Relaxed structures from a DFT study of an adlayer of CO on Ru(10-15)

They can include metastable forms and reference structures, such as a clean host or a free molecule. Learned potentials proposed many of the starting structures, and made any amorphous part.

A slab (C8O8Ru80), relaxed in rev-vdW-DF2 with the first 40 atoms held:
96
Lattice="12.5651 0 0 -1.1695 10.7792 0 0 0 25" pbc="T T F"
Ru 6.883 0.747 6
Ru 6.591 3.442 6
Ru 6.299 6.136 6
Ru 6.006 8.831 6
Ru 0.308 0.034 6.134
Ru 0.016 2.728 6.134
Ru -0.276 5.423 6.134
Ru -0.569 8.118 6.134
Ru 4.544 1.856 6.803
Ru 4.252 4.551 6.803
Ru 3.96 7.246 6.803
Ru 3.667 9.941 6.803
Ru 10.535 1.143 6.937
Ru 10.242 3.838 6.937
Ru 9.95 6.533 6.937
Ru 9.657 9.227 6.937
Ru 2.498 0.271 7.607
Ru 2.205 2.966 7.607
Ru 1.913 5.661 7.607
Ru 1.621 8.355 7.607
Ru 8.196 2.252 7.741
Ru 7.903 4.947 7.741
Ru 7.611 7.642 7.741
Ru 7.318 10.337 7.741
Ru 0.159 1.381 8.411
Ru -0.134 4.075 8.411
Ru -0.426 6.77 8.411
Ru -0.718 9.465 8.411
Ru 6.149 0.667 8.544
Ru 5.857 3.362 8.544
Ru 5.564 6.057 8.544
Ru 5.272 8.752 8.544
Ru 10.385 2.49 9.214
Ru 10.092 5.185 9.214
Ru 9.8 7.88 9.214
Ru 9.508 10.574 9.214
Ru 3.81 1.777 9.348
Ru 3.518 4.471 9.348
Ru 3.225 7.166 9.348
Ru 2.933 9.861 9.348
Ru 8.349 0.905 10.028
Ru 8.052 3.602 10.015
Ru 7.757 6.295 9.998
Ru 7.468 8.988 10.031
Ru 1.749 0.189 10.127
Ru 1.478 2.883 10.131
Ru 1.179 5.579 10.119
Ru 0.883 8.282 10.123
Ru 5.999 2.009 10.793
Ru 5.696 4.698 10.782
Ru 5.418 7.427 10.753
Ru 5.129 10.091 10.759
Ru 11.967 1.303 10.926
Ru 11.378 6.685 10.934
Ru 11.105 9.376 10.915
Ru 11.671 3.991 10.963
Ru 3.886 0.408 11.61
Ru 3.331 5.808 11.597
Ru 3.043 8.498 11.617
Ru 9.622 2.407 11.718
Ru 3.641 3.127 11.653
Ru 9.337 5.107 11.7
Ru 9.063 7.785 11.699
Ru 8.722 10.486 11.783
Ru 1.625 1.57 12.335
Ru 1.277 4.219 12.336
Ru 1.022 6.935 12.327
Ru 0.747 9.595 12.335
Ru 7.525 0.832 12.471
Ru 7.271 3.505 12.468
Ru 6.636 8.903 12.488
Ru 7.011 6.226 12.558
Ru 11.917 2.71 13.134
Ru 11.354 7.997 13.147
Ru 11.626 5.302 13.152
Ru 11.012 10.728 13.177
Ru 5.262 1.935 13.28
Ru 5.009 4.646 13.268
Ru 4.653 7.309 13.291
Ru 4.398 10.047 13.299
C 9.162 10.417 13.907
C 7.706 6.298 14.324
C 10.952 3.897 14.522
C 5.743 3.252 14.695
C 0.373 0.03 14.927
C 11.275 7.235 14.902
O 8.493 10.266 14.864
C 4.897 10.518 15.078
C 4.738 7.246 15.188
O 8.098 6.342 15.409
O 10.316 3.803 15.502
O 6.027 3.459 15.821
O 0.812 0.073 15.993
O 11.219 6.957 16.027
O 5.207 10.746 16.168
O 4.781 7.212 16.342

A slab (C8O8Ru80), relaxed in rev-vdW-DF2 with the first 40 atoms held:
96
Lattice="12.5651 0 0 -1.1695 10.7792 0 0 0 25" pbc="T T F"
Ru 6.883 0.747 6
Ru 6.591 3.442 6
Ru 6.299 6.136 6
Ru 6.006 8.831 6
Ru 0.308 0.034 6.134
Ru 0.016 2.728 6.134
Ru -0.276 5.423 6.134
Ru -0.569 8.118 6.134
Ru 4.544 1.856 6.803
Ru 4.252 4.551 6.803
Ru 3.96 7.246 6.803
Ru 3.667 9.941 6.803
Ru 10.535 1.143 6.937
Ru 10.242 3.838 6.937
Ru 9.95 6.533 6.937
Ru 9.657 9.227 6.937
Ru 2.498 0.271 7.607
Ru 2.205 2.966 7.607
Ru 1.913 5.661 7.607
Ru 1.621 8.355 7.607
Ru 8.196 2.252 7.741
Ru 7.903 4.947 7.741
Ru 7.611 7.642 7.741
Ru 7.318 10.337 7.741
Ru 0.159 1.381 8.411
Ru -0.134 4.075 8.411
Ru -0.426 6.77 8.411
Ru -0.718 9.465 8.411
Ru 6.149 0.667 8.544
Ru 5.857 3.362 8.544
Ru 5.564 6.057 8.544
Ru 5.272 8.752 8.544
Ru 10.385 2.49 9.214
Ru 10.092 5.185 9.214
Ru 9.8 7.88 9.214
Ru 9.508 10.574 9.214
Ru 3.81 1.777 9.348
Ru 3.518 4.471 9.348
Ru 3.225 7.166 9.348
Ru 2.933 9.861 9.348
Ru 8.355 0.905 10.026
Ru 8.052 3.598 10.019
Ru 7.768 6.298 10.016
Ru 7.47 8.992 10.027
Ru 1.758 0.191 10.13
Ru 1.462 2.882 10.129
Ru 1.177 5.581 10.125
Ru 0.877 8.277 10.129
Ru 5.996 2.012 10.771
Ru 5.704 4.707 10.763
Ru 5.411 7.41 10.77
Ru 5.122 10.099 10.759
Ru 11.972 1.303 10.925
Ru 11.671 3.992 10.943
Ru 11.379 6.687 10.944
Ru 11.093 9.378 10.923
Ru 3.917 0.424 11.632
Ru 3.614 3.126 11.585
Ru 3.342 5.814 11.633
Ru 3.029 8.504 11.587
Ru 9.621 2.414 11.714
Ru 9.307 5.096 11.719
Ru 9.038 7.793 11.712
Ru 8.724 10.486 11.791
Ru 1.623 1.565 12.337
Ru 1.295 4.225 12.335
Ru 1.004 6.931 12.333
Ru 0.748 9.599 12.338
Ru 7.554 0.843 12.479
Ru 7.255 3.515 12.462
Ru 6.991 6.214 12.47
Ru 6.657 8.886 12.469
Ru 11.937 2.721 13.119
Ru 11.367 7.986 13.12
Ru 11.563 5.343 13.215
Ru 11.023 10.737 13.174
Ru 5.28 1.922 13.33
Ru 5.004 4.65 13.325
Ru 4.703 7.307 13.328
Ru 4.405 10.036 13.324
C 9.162 10.517 13.916
C 10.999 3.854 14.56
C 10.697 6.678 14.562
C 6.04 0.653 14.782
C 4.851 3.253 14.83
C 5.483 6.057 14.776
C 4.262 8.647 14.828
C 0.381 0.048 14.927
O 8.499 10.428 14.883
O 10.435 3.67 15.57
O 10.11 6.739 15.573
O 6.463 0.699 15.875
O 5.918 6.096 15.865
O 0.813 0.099 15.995
O 4.53 3.229 15.957
O 3.944 8.605 15.955

A slab (C8O8Ru80), relaxed in rev-vdW-DF2 with the first 40 atoms held:
96
Lattice="12.5651 0 0 -1.1695 10.7792 0 0 0 25" pbc="T T F"
Ru 6.883 0.747 6
Ru 6.591 3.442 6
Ru 6.299 6.136 6
Ru 6.006 8.831 6
Ru 0.308 0.034 6.134
Ru 0.016 2.728 6.134
Ru -0.276 5.423 6.134
Ru -0.569 8.118 6.134
Ru 4.544 1.856 6.803
Ru 4.252 4.551 6.803
Ru 3.96 7.246 6.803
Ru 3.667 9.941 6.803
Ru 10.535 1.143 6.937
Ru 10.242 3.838 6.937
Ru 9.95 6.533 6.937
Ru 9.657 9.227 6.937
Ru 2.498 0.271 7.607
Ru 2.205 2.966 7.607
Ru 1.913 5.661 7.607
Ru 1.621 8.355 7.607
Ru 8.196 2.252 7.741
Ru 7.903 4.947 7.741
Ru 7.611 7.642 7.741
Ru 7.318 10.337 7.741
Ru 0.159 1.381 8.411
Ru -0.134 4.075 8.411
Ru -0.426 6.77 8.411
Ru -0.718 9.465 8.411
Ru 6.149 0.667 8.544
Ru 5.857 3.362 8.544
Ru 5.564 6.057 8.544
Ru 5.272 8.752 8.544
Ru 10.385 2.49 9.214
Ru 10.092 5.185 9.214
Ru 9.8 7.88 9.214
Ru 9.508 10.574 9.214
Ru 3.81 1.777 9.348
Ru 3.518 4.471 9.348
Ru 3.225 7.166 9.348
Ru 2.933 9.861 9.348
Ru 8.352 0.909 10.023
Ru 8.044 3.6 10.015
Ru 7.757 6.293 9.998
Ru 7.462 8.983 10.018
Ru 1.764 0.19 10.128
Ru 1.468 2.884 10.124
Ru 1.177 5.579 10.123
Ru 0.883 8.276 10.126
Ru 5.719 4.698 10.742
Ru 6.002 2.002 10.8
Ru 5.395 7.42 10.781
Ru 5.131 10.1 10.775
Ru 11.966 1.298 10.941
Ru 11.667 3.993 10.901
Ru 11.385 6.685 10.938
Ru 11.081 9.381 10.91
Ru 3.919 0.443 11.62
Ru 3.617 3.109 11.617
Ru 3.333 5.831 11.606
Ru 3.046 8.486 11.614
Ru 9.624 2.405 11.712
Ru 9.354 5.105 11.689
Ru 9.052 7.797 11.7
Ru 8.752 10.494 11.71
Ru 1.627 1.536 12.335
Ru 1.298 4.228 12.329
Ru 1.039 6.923 12.335
Ru 0.717 9.621 12.326
Ru 7.575 0.827 12.474
Ru 7.244 3.498 12.472
Ru 6.685 8.911 12.463
Ru 7.013 6.215 12.563
Ru 11.909 2.666 13.185
Ru 11.612 5.339 13.189
Ru 11.328 8.063 13.183
Ru 11.037 10.721 13.186
Ru 5.311 1.972 13.281
Ru 4.959 4.608 13.267
Ru 4.709 7.292 13.282
Ru 4.404 10.022 13.378
C 7.698 6.289 14.336
C 10.895 3.9 14.52
C 10.347 9.31 14.545
C 5.736 0.595 14.817
C 12.105 1.338 14.753
C 11.476 6.666 14.756
C 4.517 8.693 14.832
C 5.029 4.537 15.169
O 8.092 6.331 15.419
O 10.22 3.825 15.472
O 9.689 9.232 15.508
O 5.854 0.891 15.95
O 12.18 1.324 15.92
O 11.515 6.703 15.924
O 4.501 8.377 15.965
O 5.059 4.497 16.322

A slab (C16O16Ru80), relaxed in rev-vdW-DF2 with the first 40 atoms held:
112
Lattice="12.5651 0 0 -1.1695 10.7792 0 0 0 25" pbc="T T F"
Ru 6.883 0.747 6
Ru 6.591 3.442 6
Ru 6.299 6.136 6
Ru 6.006 8.831 6
Ru 0.308 0.034 6.134
Ru 0.016 2.728 6.134
Ru -0.276 5.423 6.134
Ru -0.569 8.118 6.134
Ru 4.544 1.856 6.803
Ru 4.252 4.551 6.803
Ru 3.96 7.246 6.803
Ru 3.667 9.941 6.803
Ru 10.535 1.143 6.937
Ru 10.242 3.838 6.937
Ru 9.95 6.533 6.937
Ru 9.657 9.227 6.937
Ru 2.498 0.271 7.607
Ru 2.205 2.966 7.607
Ru 1.913 5.661 7.607
Ru 1.621 8.355 7.607
Ru 8.196 2.252 7.741
Ru 7.903 4.947 7.741
Ru 7.611 7.642 7.741
Ru 7.318 10.337 7.741
Ru 0.159 1.381 8.411
Ru -0.134 4.075 8.411
Ru -0.426 6.77 8.411
Ru -0.718 9.465 8.411
Ru 6.149 0.667 8.544
Ru 5.857 3.362 8.544
Ru 5.564 6.057 8.544
Ru 5.272 8.752 8.544
Ru 10.385 2.49 9.214
Ru 10.092 5.185 9.214
Ru 9.8 7.88 9.214
Ru 9.508 10.574 9.214
Ru 3.81 1.777 9.348
Ru 3.518 4.471 9.348
Ru 3.225 7.166 9.348
Ru 2.933 9.861 9.348
Ru 8.348 0.907 10.007
Ru 8.052 3.611 9.982
Ru 7.759 6.295 10.001
Ru 7.475 8.986 10.014
Ru 1.756 0.18 10.137
Ru 1.47 2.884 10.12
Ru 1.182 5.582 10.109
Ru 0.89 8.273 10.126
Ru 6.002 2.009 10.793
Ru 5.682 4.702 10.768
Ru 5.396 7.407 10.768
Ru 5.127 10.103 10.797
Ru 11.954 1.311 10.91
Ru 11.666 4.004 10.892
Ru 11.363 6.688 10.92
Ru 11.073 9.388 10.943
Ru 3.938 0.454 11.623
Ru 3.643 3.137 11.62
Ru 3.334 5.805 11.599
Ru 9.646 2.433 11.673
Ru 9.36 5.105 11.688
Ru 3.034 8.514 11.687
Ru 9.003 7.784 11.775
Ru 8.732 10.497 11.752
Ru 1.524 1.53 12.347
Ru 1.259 4.232 12.408
Ru 0.978 6.896 12.417
Ru 0.65 9.584 12.366
Ru 7.594 0.819 12.462
Ru 7.346 3.503 12.524
Ru 6.975 6.176 12.546
Ru 6.695 8.888 12.46
Ru 11.825 2.681 13.198
Ru 11.463 5.325 13.241
Ru 11.192 8.021 13.216
Ru 4.734 7.329 13.338
Ru 10.924 10.77 13.251
Ru 5.35 1.956 13.424
Ru 4.949 4.663 13.397
Ru 4.537 10.014 13.409
C 3.436 1.641 13.466
C 2.648 9.516 13.554
C 10.061 0.227 13.74
C 9.193 8.154 13.769
O 2.516 1.498 14.272
C 7.902 3.099 14.306
C 1.644 4.126 14.285
C 1.28 6.966 14.307
O 1.679 9.609 14.299
C 7.405 5.934 14.399
O 9.376 0.438 14.681
C 11.1 3.851 14.711
C 12.319 1.434 14.769
C 11.001 6.495 14.796
O 8.587 8.391 14.753
C 5.364 8.7 14.781
C 11.422 9.488 14.766
C 5.866 0.632 14.948
C 4.488 5.961 14.872
C 5.055 3.32 14.964
O 8.187 2.896 15.405
O 1.843 4.061 15.417
O 1.448 7.011 15.446
O 7.651 5.822 15.518
O 10.767 3.797 15.829
O 0.018 1.489 15.902
O 10.761 6.602 15.931
O 5.822 8.661 15.858
O -0.843 9.401 15.887
O 4.168 6.065 15.993
O 6.098 0.651 16.091
O 4.93 3.308 16.125

A slab (C16O16Ru80), relaxed in rev-vdW-DF2 with the first 40 atoms held:
112
Lattice="12.5651 0 0 -1.1695 10.7792 0 0 0 25" pbc="T T F"
Ru 6.883 0.747 6
Ru 6.591 3.442 6
Ru 6.299 6.136 6
Ru 6.006 8.831 6
Ru 0.308 0.034 6.134
Ru 0.016 2.728 6.134
Ru -0.276 5.423 6.134
Ru -0.569 8.118 6.134
Ru 4.544 1.856 6.803
Ru 4.252 4.551 6.803
Ru 3.96 7.246 6.803
Ru 3.667 9.941 6.803
Ru 10.535 1.143 6.937
Ru 10.242 3.838 6.937
Ru 9.95 6.533 6.937
Ru 9.657 9.227 6.937
Ru 2.498 0.271 7.607
Ru 2.205 2.966 7.607
Ru 1.913 5.661 7.607
Ru 1.621 8.355 7.607
Ru 8.196 2.252 7.741
Ru 7.903 4.947 7.741
Ru 7.611 7.642 7.741
Ru 7.318 10.337 7.741
Ru 0.159 1.381 8.411
Ru -0.134 4.075 8.411
Ru -0.426 6.77 8.411
Ru -0.718 9.465 8.411
Ru 6.149 0.667 8.544
Ru 5.857 3.362 8.544
Ru 5.564 6.057 8.544
Ru 5.272 8.752 8.544
Ru 10.385 2.49 9.214
Ru 10.092 5.185 9.214
Ru 9.8 7.88 9.214
Ru 9.508 10.574 9.214
Ru 3.81 1.777 9.348
Ru 3.518 4.471 9.348
Ru 3.225 7.166 9.348
Ru 2.933 9.861 9.348
Ru 8.311 0.903 9.999
Ru 8.035 3.607 9.984
Ru 7.74 6.28 9.987
Ru 7.435 8.989 9.992
Ru 1.771 0.19 10.15
Ru 1.471 2.891 10.129
Ru 1.185 5.584 10.11
Ru 0.887 8.284 10.136
Ru 5.999 2.007 10.802
Ru 5.694 4.704 10.766
Ru 5.42 7.419 10.77
Ru 5.116 10.099 10.846
Ru 11.977 1.302 10.916
Ru 11.684 3.989 10.928
Ru 11.397 6.69 10.924
Ru 11.12 9.378 10.908
Ru 3.91 0.421 11.636
Ru 3.34 5.819 11.627
Ru 9.054 7.775 11.648
Ru 3.032 8.494 11.622
Ru 9.629 2.424 11.662
Ru 3.632 3.116 11.65
Ru 9.343 5.105 11.693
Ru 8.775 10.491 11.662
Ru 0.687 9.602 12.345
Ru 1.521 1.533 12.366
Ru 1.277 4.263 12.418
Ru 1.001 6.938 12.434
Ru 7.62 0.82 12.511
Ru 7.299 3.532 12.521
Ru 6.966 6.212 12.547
Ru 6.73 8.888 12.509
Ru 11.759 2.619 13.226
Ru 11.45 5.328 13.16
Ru 11.146 8.033 13.218
Ru 10.896 10.706 13.194
Ru 4.948 4.657 13.325
Ru 4.646 7.286 13.313
C 9.297 9.086 13.325
C 10.148 1.236 13.367
Ru 5.31 1.932 13.404
Ru 4.4 9.975 13.437
C 3.39 1.856 13.54
O 8.32 9.044 14.117
O 9.201 1.017 14.158
O 2.456 1.685 14.326
C 7.841 3.438 14.346
C 1.682 4.369 14.28
C 1.18 7.226 14.309
C 7.508 6.396 14.371
C 3.002 9.938 14.726
C 10.833 5.075 14.938
C 5.66 9.926 14.872
C -0.97 10.624 14.975
C 11.964 2.599 15.123
C 10.955 7.819 15.104
C 5.108 4.591 15.216
C 4.473 7.32 15.204
C 5.528 1.739 15.279
O 1.918 4.421 15.409
O 8.149 3.388 15.455
O 7.805 6.5 15.478
O 1.326 7.319 15.452
O 2.256 9.967 15.604
O 6.291 9.926 15.836
O 10.432 4.974 16.017
O -0.566 10.588 16.052
O 10.777 7.817 16.241
O 12.06 2.547 16.268
O 4.336 7.384 16.349
O 5.6 1.611 16.422
O 5.173 4.552 16.367

A slab (C16O16Ru80), relaxed in rev-vdW-DF2 with the first 40 atoms held:
112
Lattice="12.5651 0 0 -1.1695 10.7792 0 0 0 25" pbc="T T F"
Ru 6.883 0.747 6
Ru 6.591 3.442 6
Ru 6.299 6.136 6
Ru 6.006 8.831 6
Ru 0.308 0.034 6.134
Ru 0.016 2.728 6.134
Ru -0.276 5.423 6.134
Ru -0.569 8.118 6.134
Ru 4.544 1.856 6.803
Ru 4.252 4.551 6.803
Ru 3.96 7.246 6.803
Ru 3.667 9.941 6.803
Ru 10.535 1.143 6.937
Ru 10.242 3.838 6.937
Ru 9.95 6.533 6.937
Ru 9.657 9.227 6.937
Ru 2.498 0.271 7.607
Ru 2.205 2.966 7.607
Ru 1.913 5.661 7.607
Ru 1.621 8.355 7.607
Ru 8.196 2.252 7.741
Ru 7.903 4.947 7.741
Ru 7.611 7.642 7.741
Ru 7.318 10.337 7.741
Ru 0.159 1.381 8.411
Ru -0.134 4.075 8.411
Ru -0.426 6.77 8.411
Ru -0.718 9.465 8.411
Ru 6.149 0.667 8.544
Ru 5.857 3.362 8.544
Ru 5.564 6.057 8.544
Ru 5.272 8.752 8.544
Ru 10.385 2.49 9.214
Ru 10.092 5.185 9.214
Ru 9.8 7.88 9.214
Ru 9.508 10.574 9.214
Ru 3.81 1.777 9.348
Ru 3.518 4.471 9.348
Ru 3.225 7.166 9.348
Ru 2.933 9.861 9.348
Ru 8.322 0.902 9.996
Ru 8.045 3.615 9.981
Ru 7.748 6.295 9.993
Ru 7.463 8.979 9.986
Ru 1.762 0.188 10.129
Ru 1.472 2.89 10.123
Ru 1.187 5.586 10.108
Ru 0.891 8.268 10.115
Ru 6.005 2.012 10.801
Ru 5.681 4.716 10.768
Ru 5.393 7.397 10.769
Ru 5.124 10.104 10.807
Ru 11.97 1.304 10.889
Ru 11.672 3.989 10.913
Ru 11.365 6.677 10.894
Ru 11.078 9.383 10.915
Ru 3.938 0.435 11.639
Ru 3.64 3.136 11.638
Ru 3.338 5.812 11.608
Ru 9.655 2.44 11.653
Ru 9.352 5.11 11.683
Ru 9.06 7.799 11.678
Ru 3.043 8.511 11.673
Ru 8.791 10.477 11.664
Ru 0.637 9.592 12.337
Ru 1.51 1.535 12.354
Ru 1.275 4.242 12.41
Ru 0.928 6.901 12.418
Ru 7.648 0.83 12.514
Ru 7.343 3.547 12.51
Ru 6.774 8.9 12.521
Ru 6.987 6.212 12.572
Ru 11.447 5.329 13.218
Ru 11.191 8.043 13.19
C 10.129 1.123 13.29
Ru 11.752 2.629 13.251
Ru 10.902 10.733 13.259
C 3.443 1.726 13.439
Ru 5.379 1.956 13.396
Ru 4.975 4.657 13.386
Ru 4.697 7.315 13.371
Ru 4.5 10.029 13.41
C 2.574 9.649 13.483
O 9.182 1.007 14.118
O 2.543 1.561 14.263
C 7.994 3.482 14.308
C 1.634 4.136 14.289
C 1.122 6.999 14.326
C 7.566 9.082 14.252
O 1.63 9.666 14.273
C 7.257 6.246 14.465
C 10.601 6.586 14.612
C 6.259 0.688 14.808
C -0.127 1.335 14.774
C 11.263 3.9 14.781
C 4.351 5.938 14.847
C 10.982 9.371 14.799
C 5.172 3.317 14.947
C 4.794 8.66 14.941
O 7.978 9.181 15.321
O 8.32 3.442 15.409
O 1.817 4.072 15.424
O 1.244 7.059 15.47
O 7.379 6.263 15.61
O 10.122 6.586 15.676
O 6.744 0.749 15.871
O 0.217 1.41 15.883
O 11.109 3.915 15.937
O 3.955 5.928 15.947
O 11.033 9.313 15.964
O 5.121 3.292 16.114
O 4.896 8.658 16.105

A slab (C16O16Ru80), relaxed in rev-vdW-DF2 with the first 40 atoms held:
112
Lattice="12.5651 0 0 -1.1695 10.7792 0 0 0 25" pbc="T T F"
Ru 6.883 0.747 6
Ru 6.591 3.442 6
Ru 6.299 6.136 6
Ru 6.006 8.831 6
Ru 0.308 0.034 6.134
Ru 0.016 2.728 6.134
Ru -0.276 5.423 6.134
Ru -0.569 8.118 6.134
Ru 4.544 1.856 6.803
Ru 4.252 4.551 6.803
Ru 3.96 7.246 6.803
Ru 3.667 9.941 6.803
Ru 10.535 1.143 6.937
Ru 10.242 3.838 6.937
Ru 9.95 6.533 6.937
Ru 9.657 9.227 6.937
Ru 2.498 0.271 7.607
Ru 2.205 2.966 7.607
Ru 1.913 5.661 7.607
Ru 1.621 8.355 7.607
Ru 8.196 2.252 7.741
Ru 7.903 4.947 7.741
Ru 7.611 7.642 7.741
Ru 7.318 10.337 7.741
Ru 0.159 1.381 8.411
Ru -0.134 4.075 8.411
Ru -0.426 6.77 8.411
Ru -0.718 9.465 8.411
Ru 6.149 0.667 8.544
Ru 5.857 3.362 8.544
Ru 5.564 6.057 8.544
Ru 5.272 8.752 8.544
Ru 10.385 2.49 9.214
Ru 10.092 5.185 9.214
Ru 9.8 7.88 9.214
Ru 9.508 10.574 9.214
Ru 3.81 1.777 9.348
Ru 3.518 4.471 9.348
Ru 3.225 7.166 9.348
Ru 2.933 9.861 9.348
Ru 8.322 0.902 9.996
Ru 8.044 3.615 9.981
Ru 7.749 6.294 9.993
Ru 7.463 8.979 9.985
Ru 1.762 0.189 10.129
Ru 1.472 2.89 10.123
Ru 1.187 5.586 10.108
Ru 0.891 8.268 10.116
Ru 6.006 2.012 10.801
Ru 5.682 4.716 10.769
Ru 5.393 7.397 10.769
Ru 5.125 10.104 10.806
Ru 11.97 1.304 10.889
Ru 11.672 3.989 10.913
Ru 11.365 6.677 10.894
Ru 11.078 9.382 10.915
Ru 3.939 0.434 11.638
Ru 3.641 3.134 11.641
Ru 3.339 5.812 11.608
Ru 9.655 2.439 11.653
Ru 9.352 5.11 11.683
Ru 9.061 7.798 11.678
Ru 3.043 8.51 11.67
Ru 8.79 10.476 11.664
Ru 0.637 9.593 12.337
Ru 1.509 1.536 12.354
Ru 1.273 4.244 12.41
Ru 0.929 6.902 12.418
Ru 7.648 0.83 12.514
Ru 7.343 3.546 12.51
Ru 6.773 8.899 12.52
Ru 6.988 6.212 12.571
Ru 11.448 5.331 13.217
Ru 11.192 8.043 13.191
C 10.129 1.122 13.29
Ru 11.751 2.63 13.25
Ru 10.903 10.733 13.259
C 3.441 1.748 13.432
Ru 5.381 1.956 13.397
Ru 4.976 4.657 13.387
Ru 4.697 7.314 13.372
Ru 4.499 10.029 13.41
C 2.571 9.67 13.48
O 9.182 1.005 14.118
O 2.543 1.577 14.26
C 7.993 3.479 14.308
C 1.629 4.145 14.29
C 1.132 7.011 14.324
C 7.56 9.082 14.255
O 1.627 9.682 14.272
C 7.264 6.244 14.464
C 10.609 6.586 14.616
C 6.26 0.686 14.809
C -0.123 1.332 14.771
C 11.261 3.892 14.781
C 4.356 5.938 14.849
C 10.974 9.371 14.8
C 5.176 3.318 14.948
C 4.782 8.661 14.942
O 7.968 9.182 15.325
O 8.319 3.437 15.41
O 1.811 4.085 15.425
O 1.257 7.076 15.468
O 7.388 6.26 15.609
O 10.135 6.585 15.682
O 6.744 0.746 15.872
O 0.223 1.41 15.88
O 11.105 3.911 15.937
O 3.963 5.926 15.951
O 11.017 9.316 15.965
O 5.125 3.291 16.115
O 4.874 8.659 16.107

A slab (C20O20Ru80), relaxed in rev-vdW-DF2 with the first 40 atoms held:
120
Lattice="12.5651 0 0 -1.1695 10.7792 0 0 0 25" pbc="T T F"
Ru 6.883 0.747 6
Ru 6.591 3.442 6
Ru 6.299 6.136 6
Ru 6.006 8.831 6
Ru 0.308 0.034 6.134
Ru 0.016 2.728 6.134
Ru -0.276 5.423 6.134
Ru -0.569 8.118 6.134
Ru 4.544 1.856 6.803
Ru 4.252 4.551 6.803
Ru 3.96 7.246 6.803
Ru 3.667 9.941 6.803
Ru 10.535 1.143 6.937
Ru 10.242 3.838 6.937
Ru 9.95 6.533 6.937
Ru 9.657 9.227 6.937
Ru 2.498 0.271 7.607
Ru 2.205 2.966 7.607
Ru 1.913 5.661 7.607
Ru 1.621 8.355 7.607
Ru 8.196 2.252 7.741
Ru 7.903 4.947 7.741
Ru 7.611 7.642 7.741
Ru 7.318 10.337 7.741
Ru 0.159 1.381 8.411
Ru -0.134 4.075 8.411
Ru -0.426 6.77 8.411
Ru -0.718 9.465 8.411
Ru 6.149 0.667 8.544
Ru 5.857 3.362 8.544
Ru 5.564 6.057 8.544
Ru 5.272 8.752 8.544
Ru 10.385 2.49 9.214
Ru 10.092 5.185 9.214
Ru 9.8 7.88 9.214
Ru 9.508 10.574 9.214
Ru 3.81 1.777 9.348
Ru 3.518 4.471 9.348
Ru 3.225 7.166 9.348
Ru 2.933 9.861 9.348
Ru 8.3 0.907 9.978
Ru 8.017 3.598 9.982
Ru 7.725 6.289 9.979
Ru 7.425 8.977 9.973
Ru 1.758 0.19 10.137
Ru 1.473 2.89 10.133
Ru 1.187 5.582 10.129
Ru 0.889 8.274 10.133
Ru 5.996 2.007 10.787
Ru 5.694 4.699 10.778
Ru 5.402 7.413 10.78
Ru 5.122 10.104 10.789
Ru 11.948 1.301 10.933
Ru 11.683 4.001 10.948
Ru 11.389 6.684 10.947
Ru 11.073 9.375 10.933
Ru 3.369 5.819 11.612
Ru 3.969 0.43 11.674
Ru 9.642 2.418 11.707
Ru 3.667 3.121 11.654
Ru 9.344 5.109 11.716
Ru 9.047 7.789 11.705
Ru 3.083 8.517 11.653
Ru 8.745 10.485 11.681
Ru 1.464 1.543 12.344
Ru 0.59 9.585 12.346
Ru 1.27 4.234 12.429
Ru 0.978 6.916 12.426
Ru 7.661 0.831 12.697
Ru 7.347 3.538 12.689
Ru 7.039 6.217 12.711
Ru 6.782 8.9 12.707
C 9.63 1.034 13.217
C 9.303 3.739 13.248
C 9.018 6.433 13.243
C 8.759 9.137 13.217
Ru 11.902 2.651 13.324
Ru 11.622 5.349 13.338
Ru 11.312 8.047 13.34
Ru 11 10.738 13.327
C 3.397 1.786 13.361
Ru 4.987 4.657 13.444
Ru 4.701 7.3 13.444
C 2.533 9.761 13.362
Ru 5.349 1.959 13.485
Ru 4.477 10.011 13.485
O 10.353 1.107 14.246
O 2.491 1.642 14.206
C 1.893 4.242 14.23
C 1.596 7.038 14.224
O 9.483 9.221 14.246
O 1.617 9.709 14.207
C 7.347 2.148 14.34
O 9.977 3.81 14.292
C 7.062 4.858 14.321
O 9.687 6.511 14.291
C 6.796 7.557 14.325
C 6.487 10.248 14.34
C 0.508 0.063 15
C 5.136 0.553 15.022
C 4.934 3.312 15.012
C 4.564 5.95 14.98
C 4.37 8.602 15.013
C -0.248 2.655 15.198
C -0.575 5.394 15.212
C -0.814 8.143 15.199
O 1.855 7.102 15.346
O 7.76 2.203 15.443
O 2.154 4.233 15.353
O 7.406 4.892 15.448
O 6.892 10.293 15.447
O 7.131 7.585 15.453
O 0.992 0.119 16.038
O 4.814 0.52 16.138
O 4.411 5.932 16.135
O 4.787 3.276 16.165
O 4.223 8.606 16.167
O -0.199 2.614 16.342
O -0.751 8.2 16.343
O -0.519 5.403 16.358
